Relaxed structures from a DFT study of an ordered monolayer of the thiol C12H26S (R-SH → RS* + ½ H2, R = dodecyl) on bare Ir(111)

They can include metastable forms, forms that only their symmetry keeps from distorting, and reference structures, such as a clean host or a free molecule. Many lattices were held, and may come from another functional. Learned potentials proposed many of the starting structures, and made any amorphous part.

A slab (12 C, 25 H, 12 Ir and 1 S atoms), relaxed in rev-vdW-DF2 with the first 6 atoms held:
50
Lattice="-4.0664 -2.3477 0 0 -4.6954 0 0 0 42" pbc="T T F"
Ir -2.711 -3.13 1
Ir 0 -3.13 1
Ir -1.355 -0.783 1
Ir -1.355 -3.913 3.213
Ir -2.711 -1.565 3.213
Ir 0 -1.565 3.213
Ir -2.701 -4.692 5.411
Ir -4.053 -2.355 5.445
Ir -1.352 -2.333 5.445
Ir -4.048 -5.469 7.58
Ir -2.717 -3.14 7.704
Ir -1.363 -0.791 7.705
S -1.797 -4.171 9.602
H -3.127 -5.953 10.612
H -3.992 -4.383 10.64
C -3.022 -4.876 10.819
C -2.458 -4.589 12.205
H -1.449 -5.041 12.287
H -2.309 -3.497 12.318
H -3.482 -6.19 13.261
H -0.27 -2.292 13.297
C -3.329 -5.097 13.358
C -2.695 -4.779 14.714
H -1.689 -5.243 14.76
H -2.523 -3.686 14.785
H -3.689 -6.329 15.862
C -3.513 -5.236 15.921
H -0.45 -2.418 15.89
C -2.833 -4.897 17.248
H -1.831 -5.37 17.273
H -2.65 -3.805 17.294
H -3.797 -6.424 18.449
C -3.625 -5.329 18.482
H -0.565 -2.517 18.455
H -1.925 -5.421 19.819
C -2.932 -4.96 19.794
H -2.76 -3.864 19.82
H -3.876 -6.474 21.023
C -3.712 -5.378 21.04
H -0.655 -2.574 21.012
C -3.015 -4.986 22.343
H -2.003 -5.436 22.366
H -2.854 -3.889 22.355
H -3.939 -6.493 23.588
C -3.78 -5.398 23.6
H -0.724 -2.599 23.577
C -3.063 -4.994 24.888
H -2.909 -3.902 24.93
H -2.07 -5.469 24.953
H -3.633 -5.287 25.783

A slab (12 C, 25 H, 12 Ir and 1 S atoms), relaxed in rev-vdW-DF2 with the first 6 atoms held:
50
Lattice="-4.0664 -2.3477 0 0 -4.6954 0 0 0 42" pbc="T T F"
Ir -2.711 -3.13 1
Ir 0 -3.13 1
Ir -1.355 -0.783 1
Ir -1.355 -3.913 3.213
Ir -2.711 -1.565 3.213
Ir 0 -1.565 3.213
Ir -2.709 -4.705 5.408
Ir -1.341 -2.355 5.447
Ir -0.01 -0.012 5.442
Ir -2.71 -3.147 7.577
Ir -4.061 -5.469 7.704
Ir -1.354 -5.462 7.708
S -2.706 -5.711 9.613
H -3.581 -3.567 10.367
H -1.84 -3.738 10.74
C -2.815 -4.253 10.76
C -3.178 -4.779 12.142
H -0.043 -3.026 12.072
H -2.396 -5.478 12.497
H -0.086 -0.618 12.812
C -3.371 -3.662 13.17
H -2.443 -3.064 13.245
C -3.747 -4.201 14.549
H -0.606 -2.458 14.466
H -2.962 -4.905 14.89
H -0.679 -4.775 15.303
C -3.944 -3.126 15.616
H -3.024 -2.515 15.697
H -1.141 -1.978 16.9
C -0.216 -1.373 16.982
H -3.485 -4.436 17.269
H -1.208 -4.339 17.834
C -0.388 -0.342 18.095
H -3.54 -2.068 18.165
H -1.59 -1.601 19.381
C -0.671 -0.985 19.452
H -3.922 -4.043 19.694
H -1.653 -3.982 20.37
C -0.822 -4.68 20.596
H -3.977 -6.4 20.656
H -1.983 -1.273 21.895
C -1.066 -0.652 21.949
H -0.24 -1.359 22.162
H -2.034 -3.668 22.911
C -1.191 -4.357 23.107
H -0.285 -3.722 23.135
H -2.29 -5.663 24.47
C -1.381 -5.039 24.461
H -0.526 -1.002 24.696
H -1.471 -4.304 25.277

A slab (12 C, 25 H, 12 Ir and 1 S atoms), relaxed in rev-vdW-DF2 with the first 6 atoms held:
50
Lattice="-4.0664 -2.3477 0 0 -4.6954 0 0 0 42" pbc="T T F"
Ir -2.711 -3.13 1
Ir 0 -3.13 1
Ir -1.355 -0.783 1
Ir -1.355 -3.913 3.213
Ir -2.711 -1.565 3.213
Ir 0 -1.565 3.213
Ir -2.716 -4.68 5.45
Ir -1.345 -2.361 5.449
Ir -4.063 -2.349 5.399
Ir -1.342 -0.78 7.57
Ir -4.06 -5.476 7.708
Ir -2.695 -3.134 7.712
S -3.568 -6.751 9.605
H -1.531 -5.577 10.306
C -2.433 -5.946 10.813
H -3.006 -5.071 11.17
H -1.313 -2.912 11.631
C -2.105 -2.21 11.954
H -2.991 -2.832 12.184
H -0.804 -0.835 13.024
C -1.694 -1.462 13.224
H -2.501 -5.448 13.491
H -0.574 -3.047 14.205
C -1.431 -2.377 14.419
H -2.304 -3.045 14.561
H -0.278 -0.967 15.599
C -1.179 -1.603 15.713
H -2.021 -5.596 15.876
H -0.152 -3.159 16.828
C -1.028 -2.491 16.949
H -1.909 -3.16 17.025
C -0.893 -1.69 18.243
H 0 -1.035 18.183
H -1.76 -5.7 18.335
H -3.988 -5.567 19.439
H -1.687 -3.225 19.545
C -0.806 -2.553 19.502
H -3.916 -3.413 20.754
C -0.738 -1.729 20.787
H -1.615 -1.052 20.831
H -3.871 -5.59 22.026
H -1.57 -3.252 22.079
C -0.691 -2.577 22.057
H -3.849 -3.422 23.32
C -0.659 -1.749 23.342
H -1.545 -1.088 23.367
H -3.787 -5.595 24.622
C -0.619 -2.608 24.605
H -1.497 -3.274 24.658
H -0.61 -1.993 25.518

A slab (24 C, 50 H, 28 Ir and 2 S atoms), relaxed in rev-vdW-DF2 with the first 14 atoms held:
104
Lattice="-9.4882 -2.3477 0 0 -4.6954 0 0 0 42" pbc="T T F"
Ir -6.777 -5.478 1
Ir -4.066 -5.478 1
Ir -8.133 -3.13 1
Ir -5.422 -3.13 1
Ir -2.711 -3.13 1
Ir 0 -3.13 1
Ir -1.355 -0.783 1
Ir -8.133 -6.261 3.213
Ir -6.777 -3.913 3.213
Ir -4.066 -3.913 3.213
Ir -1.355 -3.913 3.213
Ir -5.422 -1.565 3.213
Ir -2.711 -1.565 3.213
Ir 0 -1.565 3.213
Ir -8.131 -4.693 5.415
Ir -5.426 -4.687 5.444
Ir -2.719 -4.694 5.416
Ir -9.479 -2.355 5.417
Ir -1.366 -2.359 5.42
Ir -6.785 -2.334 5.444
Ir -4.066 -2.335 5.438
Ir -0.027 -3.168 7.591
Ir -5.419 -3.077 7.576
Ir -1.326 -0.819 7.575
Ir -6.775 -5.472 7.726
Ir -4.053 -5.48 7.713
Ir -2.675 -3.151 7.721
Ir -8.158 -3.136 7.712
S -7.704 -4.396 9.626
S -3.453 -4.263 9.625
H -1.547 -1.094 9.949
H -5.819 -2.915 10.106
C -2.185 -5.173 10.617
C -6.599 -3.397 10.724
H -0.642 -3.686 10.851
H -7.259 -2.596 11.105
H -2.794 -1.176 11.223
H -5.401 -5.047 11.424
C -1.347 -4.253 11.49
C -5.997 -4.22 11.851
H -9.455 -3.482 12.046
H -1.994 -3.508 11.993
H -4.368 -2.829 12.108
H -6.799 -4.685 12.456
C -0.587 -0.365 12.548
C -5.113 -3.345 12.746
H -8.433 -6.033 12.844
H -5.728 -2.546 13.205
H -1.318 -0.92 13.17
H -3.77 -4.92 13.379
C -9.198 -6.548 13.458
C -4.386 -4.124 13.841
H -0.325 -3.398 13.91
H -7.897 -3.455 14.118
H -2.758 -2.72 14.087
H -5.128 -4.647 14.476
C -8.514 -2.652 14.567
C -3.505 -3.239 14.721
H -6.879 -5.966 14.877
H -9.285 -3.169 15.173
H -4.123 -2.44 15.175
H -2.156 -4.804 15.376
C -7.643 -6.49 15.485
C -2.78 -4.008 15.826
H -8.262 -5.693 15.942
H -6.329 -3.39 16.13
H -1.162 -2.593 16.088
H -3.528 -4.53 16.456
C -6.947 -2.593 16.587
C -1.913 -3.117 16.714
H -5.314 -5.902 16.891
H -7.709 -3.116 17.198
H -2.542 -2.321 17.159
H -0.562 -4.671 17.388
C -6.072 -1.735 17.502
C -1.2 -3.881 17.829
H -6.69 -5.638 17.967
H -9.078 -4.813 18.12
H -4.742 -3.326 18.126
H -1.953 -4.412 18.445
C -5.367 -2.54 18.594
C -0.351 -2.987 18.733
H -3.741 -1.15 18.925
H -6.126 -3.079 19.195
H -0.989 -2.191 19.164
H -8.516 -2.205 19.427
C -4.503 -1.689 19.523
C -9.146 -6.099 19.86
H -5.127 -5.6 19.992
H -7.547 -4.672 20.145
H -3.167 -3.273 20.142
H -0.42 -4.266 20.477
C -3.802 -2.501 20.614
C -8.287 -5.215 20.765
H -2.192 -1.077 20.994
H -8.923 -4.437 21.227
H -4.562 -3.053 21.2
H -6.907 -2.079 21.416
C -2.96 -1.639 21.554
C -7.563 -6.005 21.855
H -3.586 -0.902 22.083
H -2.442 -2.248 22.312
H -8.282 -6.521 22.513
H -6.94 -5.353 22.488

A slab (24 C, 50 H, 28 Ir and 2 S atoms), relaxed in rev-vdW-DF2 with the first 14 atoms held:
104
Lattice="-9.4882 -2.3477 0 0 -4.6954 0 0 0 42" pbc="T T F"
Ir -6.777 -5.478 1
Ir -4.066 -5.478 1
Ir -8.133 -3.13 1
Ir -5.422 -3.13 1
Ir -2.711 -3.13 1
Ir 0 -3.13 1
Ir -1.355 -0.783 1
Ir -8.133 -6.261 3.213
Ir -6.777 -3.913 3.213
Ir -4.066 -3.913 3.213
Ir -1.355 -3.913 3.213
Ir -5.422 -1.565 3.213
Ir -2.711 -1.565 3.213
Ir 0 -1.565 3.213
Ir -8.132 -4.701 5.42
Ir -2.712 -4.703 5.412
Ir -4.075 -2.35 5.398
Ir -6.789 -2.345 5.447
Ir -1.346 -2.35 5.408
Ir -5.423 -4.709 5.462
Ir -9.485 -2.367 5.456
Ir -5.393 -3.1 7.585
Ir -2.711 -3.13 7.566
Ir -0.022 -3.149 7.596
Ir -6.772 -5.473 7.715
Ir -4.065 -5.468 7.72
Ir -8.151 -3.131 7.711
Ir -1.355 -0.766 7.705
S -7.627 -4.394 9.626
S -2.681 -1.063 9.611
H -5.536 -3.171 9.904
H -3.239 -3.499 10.353
C -6.221 -3.704 10.602
H -0.837 -3.32 10.606
C -2.721 -4.356 10.807
H -5.681 -4.587 10.985
C -1.353 -3.96 11.347
H -7.212 -1.916 11.298
H -0.716 -4.854 11.484
H -3.354 -4.756 11.621
C -6.669 -2.781 11.725
H -4.744 -1.808 11.851
H -7.38 -3.307 12.388
C -5.455 -2.315 12.534
H -9.408 -4.141 12.603
H -2.288 -2.433 12.564
C -1.528 -3.231 12.683
H -4.914 -3.201 12.918
H -8.927 -5.709 13.259
H -6.318 -5.19 13.337
C -0.257 -2.615 13.262
H -1.951 -3.942 13.421
C -5.792 -6.091 13.706
H -3.841 -5.162 13.819
H -6.504 -1.906 14.382
C -4.551 -5.677 14.497
H -8.653 -2.729 14.622
C -0.478 -2.093 14.684
H -1.394 -1.468 14.703
H -4.022 -1.889 14.848
H -7.866 -4.216 15.17
C -8.803 -3.63 15.249
H -5.384 -3.865 15.342
H -0.686 -2.952 15.353
C -4.849 -4.771 15.69
H -2.904 -3.829 15.764
H -5.545 -5.287 16.379
C -3.593 -4.356 16.453
H -7.804 -6.109 16.629
C -9.015 -3.203 16.702
H -3.05 -5.263 16.786
H -0.489 -0.313 16.788
H -6.925 -2.859 17.146
H -9.119 -4.106 17.336
H -4.425 -2.56 17.331
C -7.891 -2.326 17.251
C -3.877 -3.465 17.662
H -1.936 -2.512 17.711
H -4.557 -3.995 18.356
C -2.612 -3.046 18.409
H -6.864 -4.836 18.646
C -8.09 -6.619 18.713
H -2.061 -3.951 18.729
H -9.052 -6.081 18.817
H -6 -1.594 19.162
C -6.961 -5.75 19.265
H -8.183 -2.835 19.334
H -3.442 -1.26 19.309
C -2.882 -2.162 19.626
H -0.956 -1.191 19.646
H -3.547 -2.699 20.331
C -1.607 -1.736 20.354
C -7.16 -5.347 20.728
H -5.852 -3.603 20.685
H -1.043 -2.639 20.654
H -8.102 -4.776 20.823
H -5.055 -5.094 21.238
H -7.294 -6.259 21.34
H -2.441 -4.657 21.311
C -5.997 -4.523 21.277
C -1.875 -0.868 21.582
H -0.939 -0.546 22.066
H -6.164 -4.224 22.324
H -2.469 -1.415 22.333

A slab (24 C, 50 H, 28 Ir and 2 S atoms), relaxed in rev-vdW-DF2 with the first 14 atoms held:
104
Lattice="-9.4882 -2.3477 0 0 -4.6954 0 0 0 42" pbc="T T F"
Ir -6.777 -5.478 1
Ir -4.066 -5.478 1
Ir -8.133 -3.13 1
Ir -5.422 -3.13 1
Ir -2.711 -3.13 1
Ir 0 -3.13 1
Ir -1.355 -0.783 1
Ir -8.133 -6.261 3.213
Ir -6.777 -3.913 3.213
Ir -4.066 -3.913 3.213
Ir -1.355 -3.913 3.213
Ir -5.422 -1.565 3.213
Ir -2.711 -1.565 3.213
Ir 0 -1.565 3.213
Ir -8.138 -4.698 5.413
Ir -5.424 -4.699 5.444
Ir -2.709 -4.691 5.389
Ir -6.784 -2.336 5.438
Ir -4.062 -2.345 5.433
Ir -1.358 -2.345 5.44
Ir -9.483 -2.36 5.451
Ir -9.485 -5.492 7.593
Ir -5.423 -3.099 7.574
Ir -6.79 -5.475 7.725
Ir -4.113 -5.501 7.656
Ir -8.136 -3.134 7.728
Ir -2.711 -3.126 7.673
Ir -1.314 -0.804 7.671
S -2.687 -4.718 9.327
S -7.578 -4.361 9.66
H -5.467 -3.141 9.885
C -6.145 -3.662 10.601
H -1.169 -2.758 10.829
H -5.604 -4.546 10.984
C -2.407 -4.501 11.141
H -0.26 -4.229 11.189
H -7.085 -1.846 11.289
H -3.329 -4.015 11.5
C -1.175 -3.67 11.456
H -2.351 -0.827 11.555
C -6.554 -2.715 11.722
H -4.614 -1.759 11.801
H -7.263 -3.214 12.408
C -5.317 -2.252 12.504
H -9.481 -3.861 12.76
C -1.195 -3.302 12.943
H -4.784 -3.142 12.891
H -8.565 -5.297 13.231
H -2.146 -2.778 13.168
H -6.132 -5.107 13.318
C -0.035 -2.42 13.395
H -1.21 -4.225 13.555
C -5.611 -6.015 13.68
H -3.648 -5.097 13.761
C -4.349 -5.612 14.448
H -6.315 -1.818 14.373
H -8.483 -2.56 14.759
H -3.822 -1.83 14.786
C -0.173 -2.022 14.864
H -1.143 -1.505 15.009
H -7.565 -3.991 15.249
H -5.16 -3.805 15.325
C -8.537 -3.475 15.38
H -0.226 -2.937 15.486
C -4.62 -4.714 15.655
H -2.672 -3.769 15.707
H -5.303 -5.236 16.354
C -3.35 -4.302 16.402
H -2.803 -5.211 16.722
H -7.526 -5.975 16.765
C -8.715 -3.085 16.846
H -0.199 -0.221 16.971
H -6.626 -2.716 17.269
H -4.176 -2.515 17.304
C -7.597 -2.195 17.385
H -8.78 -4.003 17.463
C -3.621 -3.42 17.621
H -1.682 -2.461 17.658
H -4.292 -3.957 18.32
C -2.35 -3 18.359
H -1.794 -3.904 18.673
C -7.789 -6.496 18.849
H -6.559 -4.716 18.777
H -8.752 -5.961 18.959
H -5.7 -1.475 19.3
H -3.18 -1.22 19.272
C -6.66 -5.627 19.4
H -7.879 -2.715 19.467
C -2.613 -2.12 19.582
H -0.689 -1.144 19.582
H -3.268 -2.66 20.292
C -1.333 -1.687 20.298
H -0.764 -2.586 20.599
H -5.541 -3.48 20.814
C -6.858 -5.218 20.861
H -7.798 -4.643 20.954
H -2.175 -4.611 21.256
H -4.752 -4.976 21.367
C -5.69 -4.398 21.407
H -6.995 -6.127 21.477
C -1.592 -0.813 21.524
H -0.652 -0.474 21.989
H -2.165 -1.363 22.29
H -5.854 -4.097 22.454

A slab (12 C, 25 H, 16 Ir and 1 S atoms), relaxed in rev-vdW-DF2 with the first 8 atoms held:
54
Lattice="-5.4218 0 0 0 -4.6954 0 0 0 42" pbc="T T F"
Ir -2.711 -3.13 1
Ir 0 -3.13 1
Ir -4.066 -0.783 1
Ir -1.355 -0.783 1
Ir -4.066 -3.913 3.213
Ir -1.355 -3.913 3.213
Ir -2.711 -1.565 3.213
Ir 0 -1.565 3.213
Ir -2.707 -4.694 5.42
Ir -4.058 -2.355 5.423
Ir -1.362 -2.339 5.444
Ir -0.006 -0.004 5.42
Ir -5.39 -3.11 7.582
Ir -4.092 -0.811 7.598
Ir -2.721 -3.136 7.704
Ir -1.35 -0.778 7.698
S -2.172 -4.396 9.611
H -0.19 -2.986 9.918
C -0.847 -3.571 10.599
H -4.922 -0.548 10.714
H -1.385 -2.846 11.239
C -0.038 -4.57 11.41
H -3.808 -3.209 11.697
H -0.711 -0.509 12.018
C -4.461 -3.851 12.319
H -3.043 -0.781 12.471
H -5.007 -3.165 12.996
C -3.603 -0.109 13.151
H -1.967 -3.422 13.469
H -4.26 -0.765 13.755
C -2.63 -4.071 14.074
H -1.2 -0.99 14.294
H -3.2 -3.382 14.73
C -1.778 -0.302 14.942
H -0.165 -3.587 15.253
H -2.44 -0.948 15.55
C -0.823 -4.238 15.862
H -4.785 -1.126 16.104
H -1.407 -3.551 16.506
C -5.383 -0.447 16.744
H -3.813 -3.689 17.065
H -0.616 -1.105 17.347
C -4.452 -4.361 17.671
H -2.956 -1.214 17.907
H -5.058 -3.696 18.317
C -3.565 -0.547 18.549
H -2.016 -3.767 18.849
H -4.198 -1.217 19.162
C -2.642 -4.439 19.466
H -1.131 -1.296 19.73
H -3.255 -3.776 20.104
C -1.75 -0.62 20.344
H -2.353 -1.248 21.019
H -1.07 -0.015 20.965

A slab (12 C, 25 H, 16 Ir and 1 S atoms), relaxed in rev-vdW-DF2 with the first 8 atoms held:
54
Lattice="-5.4218 0 0 0 -4.6954 0 0 0 42" pbc="T T F"
Ir -2.711 -3.13 1
Ir 0 -3.13 1
Ir -4.066 -0.783 1
Ir -1.355 -0.783 1
Ir -4.066 -3.913 3.213
Ir -1.355 -3.913 3.213
Ir -2.711 -1.565 3.213
Ir 0 -1.565 3.213
Ir -2.707 -4.691 5.422
Ir -4.056 -2.355 5.424
Ir -1.359 -2.34 5.44
Ir -0.005 -0.006 5.421
Ir -5.387 -3.107 7.58
Ir -4.09 -0.81 7.598
Ir -2.71 -3.134 7.71
Ir -1.363 -0.78 7.701
S -2.135 -4.37 9.636
H -5.404 -3.216 9.731
C -0.634 -3.722 10.49
H -0.077 -4.618 10.814
H -1.498 -1.907 11.287
H -4.415 -1.75 11.351
C -0.885 -2.76 11.637
C -4.951 -2.275 12.168
H -1.459 -3.256 12.444
H -4.324 -3.157 12.407
H -3.146 -0.371 13.05
H -0.24 -0.491 13.182
C -5.03 -1.375 13.398
C -3.65 -0.919 13.873
H -3.02 -1.809 14.067
H -0.12 -1.914 14.219
H -1.801 -3.733 14.805
H -4.317 -3.848 14.936
C -3.691 -0.046 15.126
C -2.308 -4.303 15.61
H -1.679 -0.502 15.784
H -4.202 -0.601 15.938
H -0.47 -2.434 16.554
H -2.983 -2.564 16.71
C -2.348 -3.455 16.881
C -0.966 -3.012 17.359
H -0.33 -3.904 17.518
H -2.848 -4.028 17.687
H -4.538 -1.157 18.282
H -1.621 -1.277 18.481
C -0.989 -2.173 18.637
C -5.017 -1.738 19.093
H -4.385 -2.634 19.233
H -1.478 -2.75 19.447
H -0.23 -0.009 20.263
C -5.03 -0.912 20.378
H -4.016 -0.588 20.663
H -0.022 -1.494 21.218

A slab (12 C, 25 H, 16 Ir and 1 S atoms), relaxed in rev-vdW-DF2 with the first 8 atoms held:
54
Lattice="2.7109 4.6954 0 -2.7109 4.6954 0 0 0 42" pbc="T T F"
Ir 0 1.565 1
Ir -1.355 3.913 1
Ir 1.355 3.913 1
Ir 0 6.261 1
Ir 0 3.13 3.213
Ir -1.355 5.478 3.213
Ir 1.356 5.478 3.213
Ir 0 7.826 3.213
Ir 1.351 2.348 5.43
Ir 0.005 4.695 5.42
Ir 1.355 7.041 5.415
Ir 2.705 4.701 5.456
Ir -1.374 3.923 7.587
Ir 0.035 6.236 7.608
Ir -0.009 1.562 7.726
Ir 1.364 3.903 7.714
S 0.859 2.627 9.62
H -1.127 4.009 10.02
C -0.338 3.585 10.675
H 0.948 5.307 10.677
H -0.802 2.849 11.355
C 0.44 4.664 11.424
H -0.58 8.085 11.874
H -0.28 5.314 11.957
H 0.163 1.014 12.403
C 1.453 4.08 12.412
C 2.295 5.123 13.143
H 0.915 3.458 13.155
H -1.509 3.774 13.627
H 1.635 5.847 13.662
C -2.167 4.493 14.153
H -0.722 6.106 14.191
C -1.308 5.504 14.912
H -0.037 8.586 14.879
H 0.747 1.526 15.443
H 0.299 4.132 15.387
C -0.36 4.848 15.917
H 1.095 6.453 15.986
H -0.951 4.242 16.63
C 0.5 5.844 16.695
H 2.087 4.449 17.149
H -0.158 6.557 17.229
C 1.437 5.164 17.693
H 0.198 2.054 17.78
H 0.839 4.555 18.396
C -0.394 1.437 18.483
H -1.518 4.725 18.887
H -1.032 2.147 19.044
C -2.159 5.425 19.456
H -0.691 7.033 19.583
H -0.039 0.103 20.148
C -1.289 6.394 20.254
H 0.799 2.364 20.875
H -0.592 5.865 20.923
